Relaxed structures from a DFT study of these cases:
- tetrakis(dimethylamido)hafnium adsorbed on a full inhibitor layer of N,N-dimethylaniline (bound by PhNMe2 → C8H10N* + ½ H2; 2.0 per nm²) on bare W(110)
- the reaction Hf(NMe2)4 → C8H23HfN4* + H* (by C-H scission; Hf(NMe2)4 = tetrakis(dimethylamido)hafnium) at a full inhibitor layer of N,N-dimethylaniline (bound by PhNMe2 → C8H10N* + ½ H2; 2.0 per nm²) on bare W(110)
- the reaction Hf(NMe2)4 → Hf(NMe2)3* + NMe2* (Hf(NMe2)4 = tetrakis(dimethylamido)hafnium) at a full inhibitor layer of N,N-dimethylaniline (bound by PhNMe2 → C8H10N* + ½ H2; 2.0 per nm²) on bare W(110)
- tetrakis(dimethylamido)hafnium adsorbed on a full inhibitor layer of N,N-dimethylaniline (bound by PhNMe2 → C8H10N* + ½ H2; 2.0 per nm²), less one molecule per cell, on bare W(110)
- the reaction Hf(NMe2)4 → C8H23HfN4* + H* (by C-H scission; Hf(NMe2)4 = tetrakis(dimethylamido)hafnium) at a full inhibitor layer of N,N-dimethylaniline (bound by PhNMe2 → C8H10N* + ½ H2; 2.0 per nm²), less one molecule per cell, on bare W(110)

They can include metastable forms and reference structures, such as a clean host or a free molecule. Learned potentials proposed many of the starting structures, and made any amorphous part.

A slab (C32H54HfN7W84), relaxed in r2SCAN+rVV10 with the first 42 atoms held:
178
Lattice="12.9382 0 0 -5.9863 11.47 0 0 0 30" pbc="T T F"
W 3.862 0.273 6
W 11.586 0.819 6
W 6.373 1.365 6
W 1.159 1.912 6
W 8.883 2.458 6
W 3.669 3.004 6
W -1.545 3.55 6
W 6.179 4.096 6
W 0.965 4.643 6
W 8.69 5.189 6
W 3.476 5.735 6
W -1.738 6.281 6
W 5.986 6.827 6
W 0.772 7.374 6
W 8.497 7.92 6
W 3.283 8.466 6
W -1.931 9.012 6
W 5.793 9.558 6
W 0.579 10.104 6
W -4.635 10.651 6
W 3.09 11.197 6
W 0 0 8.235
W 7.724 0.546 8.235
W 2.51 1.092 8.235
W 10.235 1.639 8.235
W 5.021 2.185 8.235
W -0.193 2.731 8.235
W 7.531 3.277 8.235
W 2.317 3.823 8.235
W 10.042 4.37 8.235
W 4.828 4.916 8.235
W -0.386 5.462 8.235
W 7.338 6.008 8.235
W 2.124 6.554 8.235
W -3.09 7.101 8.235
W 4.635 7.647 8.235
W -0.579 8.193 8.235
W 7.145 8.739 8.235
W 1.931 9.285 8.235
W -3.283 9.832 8.235
W 4.441 10.378 8.235
W -0.772 10.924 8.235
W 8.685 5.204 10.441
W 3.844 0.267 10.457
W 11.594 0.809 10.489
W 6.357 1.351 10.454
W 1.149 1.888 10.472
W 8.877 2.476 10.45
W 3.658 3.002 10.483
W -1.551 3.54 10.478
W 6.194 4.107 10.45
W 0.967 4.638 10.483
W 3.477 5.745 10.469
W -1.732 6.29 10.487
W 5.978 6.812 10.476
W 0.786 7.364 10.471
W 8.499 7.929 10.485
W 3.273 8.469 10.488
W -1.913 9.025 10.475
W 5.789 9.551 10.473
W 0.583 10.079 10.474
W -4.639 10.659 10.467
W 3.084 11.209 10.465
W 7.728 0.52 12.614
W 5.086 2.188 12.611
W 7.54 3.272 12.556
W 2.343 3.786 12.627
W -0.428 5.484 12.637
W -3.104 7.111 12.613
W 7.169 8.739 12.615
W 1.849 9.294 12.64
W 2.517 1.075 12.735
W 10.178 1.689 12.668
W -0.181 2.739 12.674
W 10.048 4.389 12.672
W 4.832 4.861 12.7
W 7.345 5.987 12.697
W 2.143 6.501 12.74
W 4.604 7.675 12.728
W -3.279 9.826 12.743
W -0.754 10.967 12.68
W 6.886 11.464 12.721
W -0.623 8.168 12.756
W 4.399 10.36 12.762
C -1.472 4.403 14.501
C 7.684 7.312 14.51
C 9.481 0.543 14.593
C 4.48 0.89 14.554
C 3.357 4.867 14.632
C 0.697 8.686 14.65
C 11.512 1.912 14.704
H -0.735 5.225 14.718
C 5.501 6.109 14.71
C -1.455 9.904 14.719
C 12.36 0.718 14.825
H 5.043 1.811 14.818
N -0.715 3.162 14.815
C 3.361 7.322 14.814
H 7.2 8.261 14.832
C 5.698 10.902 14.831
C -3.603 11.125 14.838
H 8.408 0.496 14.871
C 3.038 0.947 14.863
C 10.093 1.843 14.872
H 2.849 3.939 14.945
C 4.805 4.846 14.873
C 2.582 6.098 14.872
N 6.946 6.093 14.85
C 4.809 7.382 14.883
N -0.744 8.655 14.892
C -2.91 9.847 14.89
C 4.243 10.759 14.875
C -0.732 11.147 14.853
H 8.656 7.273 15.009
H 1.181 9.602 15.026
H 1.091 7.826 15.165
H 2.903 8.215 15.21
H 9.511 2.639 15.319
H -2.244 4.61 15.263
H 6.248 10.102 15.316
H -4.59 11.063 15.263
H 5.254 4.021 15.407
H 0.185 11.217 15.426
H 0.242 0.807 15.528
H 5.246 8.135 15.534
H 2.693 1.691 15.575
H 1.779 6.043 15.606
H -3.335 9.113 15.566
H 3.825 10.052 15.588
H 7.229 4.231 15.777
H 0.717 4.232 15.877
C 7.509 5.273 15.922
H 8.595 5.339 15.857
H -2.186 7.493 15.894
C 0.132 3.322 16.002
H -0.521 6.94 16.049
C -1.156 7.824 16.028
H 0.82 2.489 16.11
H 7.028 1.879 16.271
H -0.491 3.403 16.902
H 7.165 5.626 16.902
H -1.046 8.381 16.965
H 5.547 1.767 17.235
H 9.153 0.754 17.256
C 6.634 1.856 17.303
H 1.812 7.793 17.334
H -1.644 10.884 17.289
H 2.543 9.371 17.651
H 6.866 2.835 17.757
H 3.037 0.415 17.915
N 7.187 0.772 18.076
C 2.058 8.514 18.128
H -3.045 10.118 18.05
C -2.36 10.978 18.118
C 8.63 0.874 18.215
H 8.929 1.847 18.637
H -0.106 7.057 18.671
H 2.797 8.026 18.782
H 9.011 0.1 18.894
N 0.879 8.927 18.858
Hf 0.336 10.851 19.294
C 0.192 7.791 19.437
N -1.681 11.043 19.396
H -0.714 8.11 19.962
H 0.828 7.254 20.159
H 2.78 0.634 20.401
C -2.599 11.192 20.5
H -3.3 10.346 20.563
H 6.734 1.775 20.89
N 1.009 11.177 21.18
H -2.051 11.249 21.442
C 7.095 1.075 21.651
H 1.432 9.213 21.773
H 8.133 1.352 21.89
C 1.501 10.233 22.156
H 2.554 10.425 22.415
H 6.496 1.236 22.559
H 0.926 10.283 23.094

A slab (C32H54HfN7W84), relaxed in r2SCAN+rVV10 with the first 42 atoms held:
178
Lattice="12.9382 0 0 -5.9863 11.47 0 0 0 30" pbc="T T F"
W 3.862 0.273 6
W 11.586 0.819 6
W 6.373 1.365 6
W 1.159 1.912 6
W 8.883 2.458 6
W 3.669 3.004 6
W -1.545 3.55 6
W 6.179 4.096 6
W 0.965 4.643 6
W 8.69 5.189 6
W 3.476 5.735 6
W -1.738 6.281 6
W 5.986 6.827 6
W 0.772 7.374 6
W 8.497 7.92 6
W 3.283 8.466 6
W -1.931 9.012 6
W 5.793 9.558 6
W 0.579 10.104 6
W -4.635 10.651 6
W 3.09 11.197 6
W 0 0 8.235
W 7.724 0.546 8.235
W 2.51 1.092 8.235
W 10.235 1.639 8.235
W 5.021 2.185 8.235
W -0.193 2.731 8.235
W 7.531 3.277 8.235
W 2.317 3.823 8.235
W 10.042 4.37 8.235
W 4.828 4.916 8.235
W -0.386 5.462 8.235
W 7.338 6.008 8.235
W 2.124 6.554 8.235
W -3.09 7.101 8.235
W 4.635 7.647 8.235
W -0.579 8.193 8.235
W 7.145 8.739 8.235
W 1.931 9.285 8.235
W -3.283 9.832 8.235
W 4.441 10.378 8.235
W -0.772 10.924 8.235
W 8.876 2.47 10.45
W 8.69 5.202 10.446
W 3.843 0.268 10.46
W 11.592 0.812 10.493
W 6.356 1.35 10.455
W 1.143 1.891 10.478
W 3.655 3 10.484
W -1.553 3.54 10.474
W 6.195 4.104 10.451
W 0.965 4.641 10.483
W 3.478 5.744 10.469
W -1.728 6.294 10.485
W 5.982 6.81 10.474
W 0.789 7.366 10.47
W 8.499 7.929 10.485
W 3.275 8.467 10.484
W -1.912 9.025 10.475
W 5.789 9.551 10.474
W 0.583 10.078 10.474
W -4.641 10.662 10.469
W 3.083 11.208 10.464
W 7.729 0.517 12.617
W 5.087 2.183 12.615
W 7.538 3.261 12.56
W 2.347 3.784 12.63
W 10.03 4.389 12.643
W -0.422 5.468 12.635
W -3.102 7.109 12.618
W 7.171 8.737 12.612
W 1.849 9.289 12.639
W 2.511 1.077 12.741
W 10.176 1.678 12.678
W -0.181 2.748 12.693
W 4.833 4.857 12.699
W 7.346 5.984 12.696
W 2.147 6.501 12.734
W 4.607 7.666 12.728
W -3.277 9.823 12.734
W -0.752 10.967 12.686
W 6.885 11.467 12.734
W -0.623 8.157 12.753
W 4.399 10.348 12.75
C -1.367 4.322 14.431
C 7.689 7.311 14.504
C 9.489 0.492 14.59
C 4.484 0.879 14.564
C 3.367 4.854 14.632
C 0.701 8.675 14.649
C 11.532 1.838 14.715
C 5.505 6.106 14.706
C -1.448 9.894 14.72
C 12.363 0.635 14.848
H 5.046 1.8 14.829
N -0.671 3.072 14.832
H 10.521 4.347 14.823
N 6.951 6.093 14.849
C 3.359 7.309 14.798
H 7.203 8.261 14.822
C 5.686 10.83 14.845
C -3.596 11.107 14.839
H 8.415 0.45 14.854
C 3.041 0.931 14.87
C 10.109 1.785 14.88
H 2.867 3.922 14.947
C 4.815 4.841 14.872
C 2.584 6.082 14.867
C 4.809 7.377 14.878
N -0.739 8.644 14.891
C -2.903 9.831 14.876
C 4.235 10.702 14.87
C -0.729 11.137 14.864
H -0.87 5.147 14.965
H 8.661 7.274 15.004
H 1.182 9.595 15.023
H 1.098 7.82 15.172
H 2.898 8.202 15.189
H 9.531 2.574 15.341
H 6.229 10.016 15.314
H -4.581 11.038 15.263
H 5.269 4.018 15.403
H 0.185 11.208 15.441
H 5.237 8.127 15.542
H -3.331 9.087 15.538
H 0.236 0.718 15.563
H 2.694 1.67 15.587
H 1.787 6.028 15.609
H 3.793 9.982 15.555
H 7.221 4.244 15.796
H 0.776 4.138 15.878
C 7.509 5.284 15.93
H 8.595 5.342 15.867
H -2.172 7.45 15.871
C 0.166 3.247 16.022
C -1.158 7.818 16.031
H 7.113 1.973 16.13
H -0.494 6.957 16.087
H 0.83 2.399 16.153
H -0.463 3.363 16.913
H 7.165 5.649 16.906
H -1.099 8.398 16.96
H 8.318 1.103 17.089
C 7.473 1.792 17.159
H 4.8 2.312 17.177
H 2.48 8.039 17.38
H -2.297 11.196 17.424
H 7.856 2.753 17.543
H -3.063 9.638 17.726
H 3.844 10.178 17.82
N 6.441 1.254 18.008
C 5.31 2.147 18.14
H 0.912 7.898 18.194
C -2.559 10.486 18.213
C 1.929 8.282 18.301
H 5.609 3.133 18.531
N 1.907 9.702 18.56
C 3.242 10.244 18.738
H 4.562 1.735 18.83
N -1.383 10.055 18.937
H -3.302 10.959 18.876
H 3.198 11.304 19.021
H 2.418 7.728 19.119
Hf 0.424 10.993 19.065
H -2.075 8.112 19.415
H 3.79 9.721 19.537
C -1.698 9.024 19.905
H -0.81 8.741 20.48
H -2.465 9.35 20.624
H 6.183 1.984 20.936
N 0.785 11.44 21.027
H 1.499 9.514 21.47
C 6.549 1.251 21.659
C 1.29 10.466 21.969
H 7.476 1.655 22.097
H 2.228 10.802 22.438
H 5.811 1.186 22.474
H 0.576 10.268 22.783

A slab (C24H30N3W84), relaxed in r2SCAN+rVV10 with the first 42 atoms held:
141
Lattice="12.9382 0 0 -5.9863 11.47 0 0 0 25" pbc="T T F"
W 3.862 0.273 6
W 11.586 0.819 6
W 6.373 1.365 6
W 1.159 1.912 6
W 8.883 2.458 6
W 3.669 3.004 6
W -1.545 3.55 6
W 6.179 4.096 6
W 0.965 4.643 6
W 8.69 5.189 6
W 3.476 5.735 6
W -1.738 6.281 6
W 5.986 6.827 6
W 0.772 7.374 6
W 8.497 7.92 6
W 3.283 8.466 6
W -1.931 9.012 6
W 5.793 9.558 6
W 0.579 10.104 6
W -4.635 10.651 6
W 3.09 11.197 6
W 0 0 8.235
W 7.724 0.546 8.235
W 2.51 1.092 8.235
W 10.235 1.639 8.235
W 5.021 2.185 8.235
W -0.193 2.731 8.235
W 7.531 3.277 8.235
W 2.317 3.823 8.235
W 10.042 4.37 8.235
W 4.828 4.916 8.235
W -0.386 5.462 8.235
W 7.338 6.008 8.235
W 2.124 6.554 8.235
W -3.09 7.101 8.235
W 4.635 7.647 8.235
W -0.579 8.193 8.235
W 7.145 8.739 8.235
W 1.931 9.285 8.235
W -3.283 9.832 8.235
W 4.441 10.378 8.235
W -0.772 10.924 8.235
W 8.876 2.47 10.45
W 6.195 4.104 10.449
W 8.69 5.203 10.445
W 3.842 0.267 10.459
W 11.591 0.81 10.494
W 6.356 1.35 10.453
W 1.143 1.89 10.477
W 3.655 3 10.481
W -1.553 3.539 10.473
W 0.965 4.642 10.483
W 3.477 5.745 10.469
W -1.729 6.294 10.484
W 5.982 6.811 10.475
W 0.789 7.366 10.469
W 8.5 7.931 10.488
W 3.275 8.469 10.488
W -1.914 9.024 10.476
W 5.789 9.551 10.476
W 0.582 10.079 10.472
W -4.641 10.661 10.472
W 3.083 11.209 10.465
W 7.729 0.518 12.616
W 5.087 2.183 12.612
W 7.539 3.261 12.557
W 2.346 3.783 12.625
W 10.03 4.389 12.643
W -0.42 5.469 12.632
W -3.102 7.109 12.62
W 7.172 8.735 12.616
W 1.849 9.291 12.637
W 2.513 1.077 12.741
W 10.174 1.678 12.683
W -0.181 2.747 12.69
W 4.833 4.858 12.694
W 7.347 5.981 12.696
W 2.148 6.5 12.737
W 4.607 7.668 12.729
W -0.624 8.155 12.749
W -3.275 9.822 12.748
W -0.754 10.965 12.68
W 6.885 11.468 12.734
W 4.397 10.351 12.761
C -1.363 4.326 14.429
C 7.693 7.293 14.509
C 9.491 0.501 14.61
C 4.492 0.885 14.558
C 3.362 4.854 14.621
C 0.708 8.678 14.642
C 11.537 1.843 14.713
C 5.507 6.093 14.706
C -1.444 9.899 14.719
C 12.369 0.641 14.846
H 5.057 1.804 14.826
N -0.665 3.077 14.829
H 10.527 4.353 14.824
C 3.366 7.305 14.814
H 7.21 8.243 14.83
C 5.691 10.837 14.845
C -3.587 11.117 14.847
H 8.419 0.469 14.883
C 3.05 0.94 14.868
C 10.116 1.794 14.886
H 2.857 3.922 14.929
C 4.81 4.831 14.866
C 2.586 6.083 14.871
N 6.952 6.074 14.85
C 4.816 7.367 14.881
N -0.732 8.65 14.888
C -2.897 9.84 14.897
C 4.239 10.71 14.881
C -0.722 11.142 14.854
H -0.863 5.152 14.96
H 8.666 7.253 15.008
H 1.192 9.602 15.001
H 1.107 7.827 15.169
H 2.911 8.195 15.22
H 6.234 10.023 15.313
H -4.573 11.052 15.271
H 9.542 2.582 15.355
H 5.255 4.005 15.399
H 0.197 11.214 15.421
H 5.251 8.114 15.54
H 0.241 0.724 15.561
H 2.71 1.68 15.586
H 1.789 6.025 15.611
H -3.32 9.106 15.574
H 3.808 9.996 15.578
H 7.225 4.216 15.79
H 0.784 4.143 15.872
C 7.51 5.258 15.928
H 8.597 5.317 15.862
H -2.163 7.452 15.864
C 0.174 3.252 16.017
C -1.149 7.818 16.022
H 0.838 2.404 16.147
H -0.485 6.957 16.074
H -0.453 3.369 16.909
H 7.168 5.62 16.904
H -1.092 8.386 16.957

A slab (C32H54HfN7W84), relaxed in r2SCAN+rVV10 with the first 42 atoms held:
178
Lattice="12.9382 0 0 -5.9863 11.47 0 0 0 30" pbc="T T F"
W 3.862 0.273 6
W 11.586 0.819 6
W 6.373 1.365 6
W 1.159 1.912 6
W 8.883 2.458 6
W 3.669 3.004 6
W -1.545 3.55 6
W 6.179 4.096 6
W 0.965 4.643 6
W 8.69 5.189 6
W 3.476 5.735 6
W -1.738 6.281 6
W 5.986 6.827 6
W 0.772 7.374 6
W 8.497 7.92 6
W 3.283 8.466 6
W -1.931 9.012 6
W 5.793 9.558 6
W 0.579 10.104 6
W -4.635 10.651 6
W 3.09 11.197 6
W 0 0 8.235
W 7.724 0.546 8.235
W 2.51 1.092 8.235
W 10.235 1.639 8.235
W 5.021 2.185 8.235
W -0.193 2.731 8.235
W 7.531 3.277 8.235
W 2.317 3.823 8.235
W 10.042 4.37 8.235
W 4.828 4.916 8.235
W -0.386 5.462 8.235
W 7.338 6.008 8.235
W 2.124 6.554 8.235
W -3.09 7.101 8.235
W 4.635 7.647 8.235
W -0.579 8.193 8.235
W 7.145 8.739 8.235
W 1.931 9.285 8.235
W -3.283 9.832 8.235
W 4.441 10.378 8.235
W -0.772 10.924 8.235
W 6.189 4.106 10.443
W 8.674 5.204 10.447
W 3.848 0.266 10.456
W 11.583 0.815 10.501
W 6.365 1.357 10.454
W 1.154 1.89 10.47
W 8.885 2.475 10.472
W 3.659 3.003 10.482
W -1.55 3.536 10.478
W 0.966 4.637 10.481
W 3.474 5.747 10.472
W -1.738 6.286 10.486
W 5.976 6.812 10.475
W 0.783 7.359 10.472
W 8.501 7.932 10.478
W 3.274 8.468 10.487
W -1.914 9.026 10.473
W 5.786 9.553 10.471
W 0.581 10.075 10.468
W -4.635 10.664 10.457
W 3.088 11.207 10.47
W 7.73 0.514 12.607
W 5.106 2.194 12.602
W 7.557 3.255 12.599
W 2.347 3.789 12.624
W -0.429 5.487 12.633
W -3.115 7.12 12.616
W 7.181 8.75 12.6
W 1.855 9.289 12.624
W 2.528 1.077 12.739
W 10.192 1.654 12.715
W -0.194 2.742 12.653
W 10.035 4.402 12.701
W 4.836 4.867 12.701
W 7.326 6.015 12.678
W 2.15 6.502 12.748
W 4.608 7.68 12.728
W -3.273 9.834 12.743
W -0.746 10.968 12.68
W 6.914 11.461 12.695
W -0.626 8.16 12.754
W 4.41 10.365 12.774
H 8.637 4.018 13.929
C 4.478 0.886 14.541
C -1.501 4.411 14.51
C 7.696 7.355 14.472
C 9.531 0.441 14.627
C 3.377 4.883 14.647
H -0.703 5.229 14.619
C 0.686 8.658 14.614
C 11.558 1.906 14.651
C 5.514 6.146 14.702
C -1.453 9.9 14.713
C 12.443 0.732 14.779
H 5.035 1.816 14.788
N -0.711 3.175 14.794
C 3.367 7.337 14.82
H 7.234 8.312 14.807
C 5.812 10.889 14.779
C -3.595 11.119 14.837
C -0.727 11.144 14.846
H 8.461 0.34 14.879
C 3.04 0.945 14.867
C 4.828 4.877 14.87
C 2.598 6.109 14.887
N 6.959 6.146 14.853
C 4.814 7.41 14.883
N -0.746 8.65 14.888
H 1.18 9.598 14.909
C -2.905 9.843 14.894
C 4.355 10.693 14.929
H 2.88 3.952 14.964
H 8.682 7.309 14.95
C 10.146 1.745 15.053
H 9.511 2.621 15.096
H 1.096 7.825 15.162
H 2.898 8.227 15.211
H 6.399 10.112 15.252
H -4.58 11.053 15.265
H 7.408 2.064 15.445
H 5.294 4.052 15.388
H -2.114 4.685 15.385
H 0.177 11.214 15.44
H 0.317 0.842 15.484
H 5.259 8.166 15.525
H 3.975 9.875 15.535
H 2.706 1.678 15.597
H 1.793 6.054 15.619
H -3.329 9.111 15.574
H 0.721 4.275 15.817
H 8.6 5.44 15.909
H -2.181 7.474 15.883
H 0.876 2.534 16.04
C 0.164 3.349 15.957
H 7.189 4.394 15.986
C 7.514 5.432 15.997
H -0.514 6.934 16.044
C -1.155 7.813 16.021
C 7.137 1.984 16.502
H 1.887 10.232 16.654
H 6.157 2.374 16.795
H -0.435 3.405 16.874
H 7.206 5.911 16.935
H 9.689 3.627 17.042
H -1.063 8.369 16.961
Hf 10.266 0.602 17.193
H 7.284 9.706 17.217
N 7.918 1.451 17.352
H 2.411 8.742 17.455
H 1.179 0.473 17.567
H 5.582 9.337 17.576
C 2.192 9.811 17.615
N 6.113 11.357 17.847
C 6.435 9.945 17.883
C 10.001 3.572 18.085
H -2.168 4.344 18.246
N 3.324 10.52 18.155
C 0.328 0.641 18.25
H 0.116 1.708 18.271
H 1.308 9.854 18.277
N 10.493 2.252 18.413
C 7.434 1.398 18.729
H 9.134 3.859 18.708
H 6.527 1.995 18.859
H 6.735 9.622 18.893
H 7.23 0.363 18.998
H 0.675 0.341 19.253
H 8.219 1.758 19.393
H 3.837 8.935 19.459
C 3.649 10.021 19.472
C 10.939 2.222 19.79
H 4.541 10.511 19.862
H -1.197 2.955 19.973
H 11.319 1.234 20.053
H 2.825 10.192 20.184
H 10.123 2.472 20.488

A slab (C24H44HfN6W84), relaxed in r2SCAN+rVV10 with the first 42 atoms held:
159
Lattice="12.9382 0 0 -5.9863 11.47 0 0 0 27.5" pbc="T T F"
W 3.862 0.273 6
W 11.586 0.819 6
W 6.373 1.365 6
W 1.159 1.912 6
W 8.883 2.458 6
W 3.669 3.004 6
W -1.545 3.55 6
W 6.179 4.096 6
W 0.965 4.643 6
W 8.69 5.189 6
W 3.476 5.735 6
W -1.738 6.281 6
W 5.986 6.827 6
W 0.772 7.374 6
W 8.497 7.92 6
W 3.283 8.466 6
W -1.931 9.012 6
W 5.793 9.558 6
W 0.579 10.104 6
W -4.635 10.651 6
W 3.09 11.197 6
W 0 0 8.235
W 7.724 0.546 8.235
W 2.51 1.092 8.235
W 10.235 1.639 8.235
W 5.021 2.185 8.235
W -0.193 2.731 8.235
W 7.531 3.277 8.235
W 2.317 3.823 8.235
W 10.042 4.37 8.235
W 4.828 4.916 8.235
W -0.386 5.462 8.235
W 7.338 6.008 8.235
W 2.124 6.554 8.235
W -3.09 7.101 8.235
W 4.635 7.647 8.235
W -0.579 8.193 8.235
W 7.145 8.739 8.235
W 1.931 9.285 8.235
W -3.283 9.832 8.235
W 4.441 10.378 8.235
W -0.772 10.924 8.235
W 6.363 1.354 10.446
W 6.202 4.096 10.449
W 8.699 5.203 10.442
W 3.839 0.259 10.467
W 11.59 0.813 10.486
W 1.144 1.896 10.482
W 8.877 2.463 10.452
W 3.672 3.011 10.467
W -1.55 3.548 10.47
W 0.965 4.651 10.487
W 3.475 5.747 10.465
W -1.726 6.312 10.505
W 5.988 6.811 10.473
W 0.771 7.378 10.47
W 8.509 7.939 10.507
W 3.277 8.461 10.468
W -1.928 9.021 10.482
W 5.798 9.552 10.479
W 0.577 10.077 10.468
W -4.636 10.646 10.491
W 3.085 11.213 10.462
W 7.721 0.51 12.642
W 2.522 1.145 12.604
W 5.083 2.124 12.601
W 7.549 3.26 12.551
W 2.37 3.796 12.635
W 10.033 4.382 12.63
W -0.39 5.483 12.616
W -3.074 7.176 12.641
W 7.19 8.773 12.624
W 1.891 9.257 12.585
W -0.735 10.894 12.601
W 10.166 1.669 12.672
W -0.184 2.754 12.697
W 4.857 4.846 12.676
W 7.371 5.982 12.679
W 2.136 6.531 12.729
W 4.611 7.65 12.725
W 4.412 10.332 12.726
W 12.857 0.003 12.756
W -0.612 8.212 12.88
W -3.268 9.913 12.852
C -1.302 4.22 14.372
C 7.685 7.302 14.469
C 9.419 0.508 14.56
H 1.869 1.003 14.637
C 3.451 4.746 14.597
C 11.541 1.744 14.713
C 5.531 6.07 14.686
H 8.346 0.497 14.844
N -0.638 2.969 14.821
H 10.596 4.299 14.787
C 4.891 4.783 14.846
C 2.631 5.945 14.829
N 6.972 6.08 14.833
C 3.345 7.21 14.778
H 7.152 8.234 14.759
C 4.115 10.694 14.843
C 5.56 10.751 14.84
C 12.33 0.508 14.874
C 10.112 1.762 14.867
H 2.983 3.799 14.921
H -0.748 5.043 14.856
C 4.801 7.328 14.864
H -2.235 6.668 14.978
H 8.636 7.307 14.997
H 3.609 1.027 15.068
N -3.249 10.556 15.105
H 5.35 1.907 15.158
H 2.84 8.07 15.191
N -0.753 8.153 15.217
C 2.657 0.531 15.291
H 6.03 9.885 15.283
H 9.582 2.571 15.354
H 5.378 3.978 15.369
H 3.63 9.978 15.502
Hf -1.156 10.239 15.476
H 0.163 0.518 15.639
H 7.018 2.136 15.65
H 1.857 5.82 15.579
H 5.197 8.061 15.565
H 1.124 8.998 15.653
H -5.19 9.987 15.726
C -1.692 7.176 15.785
H 1.074 7.254 15.762
H 0.818 4.021 15.874
H 7.262 4.288 15.899
H 8.636 5.389 15.863
C 6.064 1.663 15.956
C 0.181 3.15 16.022
C 7.551 5.335 15.952
C 0.505 8.147 15.973
C -4.155 9.889 16.043
N 6.187 0.246 16.131
H -3.919 8.831 16.109
H 0.815 2.285 16.182
H 2.366 0.797 16.314
H -1.155 6.408 16.357
H -2.422 7.626 16.46
H 5.731 2.173 16.882
H -0.462 3.297 16.898
H 7.23 5.766 16.907
H 8.133 0.418 16.961
H -4.052 10.308 17.048
H 0.34 8.227 17.051
C 1.157 11.462 17.193
H 1.284 10.396 17.375
N -1.551 9.925 17.561
H 4.265 0.566 17.653
H 6.819 0.447 18.143
H -1.311 7.906 18.159
C -1.876 11.15 18.272
C -1.771 8.836 18.484
H -2.924 11.168 18.622
H -2.845 8.625 18.658
H -1.255 11.269 19.174
H -1.344 9.074 19.471

A slab (C24H44HfN6W84), relaxed in r2SCAN+rVV10 with the first 42 atoms held:
159
Lattice="12.9382 0 0 -5.9863 11.47 0 0 0 27.5" pbc="T T F"
W 3.862 0.273 6
W 11.586 0.819 6
W 6.373 1.365 6
W 1.159 1.912 6
W 8.883 2.458 6
W 3.669 3.004 6
W -1.545 3.55 6
W 6.179 4.096 6
W 0.965 4.643 6
W 8.69 5.189 6
W 3.476 5.735 6
W -1.738 6.281 6
W 5.986 6.827 6
W 0.772 7.374 6
W 8.497 7.92 6
W 3.283 8.466 6
W -1.931 9.012 6
W 5.793 9.558 6
W 0.579 10.104 6
W -4.635 10.651 6
W 3.09 11.197 6
W 0 0 8.235
W 7.724 0.546 8.235
W 2.51 1.092 8.235
W 10.235 1.639 8.235
W 5.021 2.185 8.235
W -0.193 2.731 8.235
W 7.531 3.277 8.235
W 2.317 3.823 8.235
W 10.042 4.37 8.235
W 4.828 4.916 8.235
W -0.386 5.462 8.235
W 7.338 6.008 8.235
W 2.124 6.554 8.235
W -3.09 7.101 8.235
W 4.635 7.647 8.235
W -0.579 8.193 8.235
W 7.145 8.739 8.235
W 1.931 9.285 8.235
W -3.283 9.832 8.235
W 4.441 10.378 8.235
W -0.772 10.924 8.235
W 8.691 5.204 10.447
W 3.844 0.253 10.481
W 11.594 0.812 10.488
W 6.363 1.356 10.453
W 1.147 1.89 10.481
W 8.874 2.466 10.456
W 3.672 3.007 10.468
W -1.552 3.544 10.473
W 6.194 4.099 10.455
W 0.964 4.646 10.484
W 3.475 5.745 10.454
W -1.741 6.291 10.488
W 5.99 6.816 10.473
W 0.77 7.374 10.454
W 8.509 7.938 10.509
W 3.278 8.467 10.468
W -1.922 9.011 10.481
W 5.8 9.557 10.482
W 0.588 10.097 10.461
W -4.628 10.64 10.493
W 3.087 11.217 10.466
W 7.725 0.506 12.644
W 2.519 1.13 12.614
W 5.072 2.137 12.61
W 7.536 3.27 12.56
W 2.339 3.795 12.623
W 10.02 4.386 12.64
W -0.422 5.493 12.627
W -3.068 7.169 12.65
W 7.208 8.78 12.626
W 1.898 9.264 12.592
W -0.717 10.903 12.613
W 10.167 1.675 12.681
W -0.191 2.756 12.695
W 4.822 4.876 12.681
W 7.347 5.994 12.694
W 2.111 6.539 12.728
W 4.61 7.669 12.715
W -0.597 8.199 12.67
W 4.422 10.354 12.738
W 12.88 0.008 12.757
W -3.199 9.891 12.917
C -1.345 4.256 14.399
C 7.608 7.324 14.488
C 9.449 0.506 14.594
C 3.264 4.93 14.569
H 1.957 0.892 14.666
C 11.558 1.771 14.721
C 5.397 6.173 14.674
N -0.646 3.009 14.821
H 10.548 4.301 14.803
C 4.714 4.898 14.828
C 2.485 6.15 14.84
N 6.845 6.132 14.839
C 3.235 7.386 14.768
H 7.1 8.274 14.76
H 8.381 0.478 14.887
C 12.366 0.545 14.879
C 10.13 1.767 14.88
H 2.764 3.99 14.879
H -0.831 5.083 14.91
C 4.698 7.45 14.865
C 4.17 10.704 14.858
C 5.616 10.78 14.852
H 5.388 1.974 15.027
H 8.554 7.296 15.028
H 3.688 0.988 15.114
H 2.721 8.269 15.137
N -3.079 10.479 15.122
C 2.757 0.447 15.323
H 6.105 9.929 15.304
H 7.071 2.281 15.425
H 9.593 2.576 15.358
H 5.122 4.113 15.446
H 1.645 6.094 15.521
H 5.124 8.18 15.55
H 3.696 9.976 15.512
H 0.213 0.564 15.629
H -1.767 7.348 15.624
H -5.007 9.791 15.674
C 6.131 1.856 15.83
Hf -0.969 10.34 15.817
H 0.762 4.113 15.887
H 8.457 5.388 15.917
H -0.265 6.48 15.908
C 0.205 3.184 16.002
H 7.028 4.36 15.956
C 7.369 5.39 15.988
C -3.982 9.774 16.041
H 0.916 2.368 16.079
N 6.261 0.49 16.234
H -3.67 8.734 16.153
H 2.438 0.687 16.344
C -0.903 7.286 16.294
N -0.169 8.527 16.322
H 5.817 2.498 16.674
H -0.41 3.228 16.908
H 7.053 5.862 16.925
H -3.951 10.233 17.032
H 8.185 0.633 17.128
H 1.497 7.477 17.085
H 1.68 9.223 17.066
C 0.959 8.421 17.232
H -1.243 6.969 17.296
C 7.134 0.438 17.396
H 4.363 1.224 17.777
N -1.66 10.587 17.785
H 1.092 10.942 17.893
H 6.844 1.196 18.141
H 0.64 8.458 18.286
H -1.879 8.551 18.271
C 4.053 0.392 18.41
H 2.978 0.525 18.635
C -2.046 9.538 18.699
H -3.113 9.596 18.981
H 4.578 0.488 19.375
H -1.479 9.596 19.643
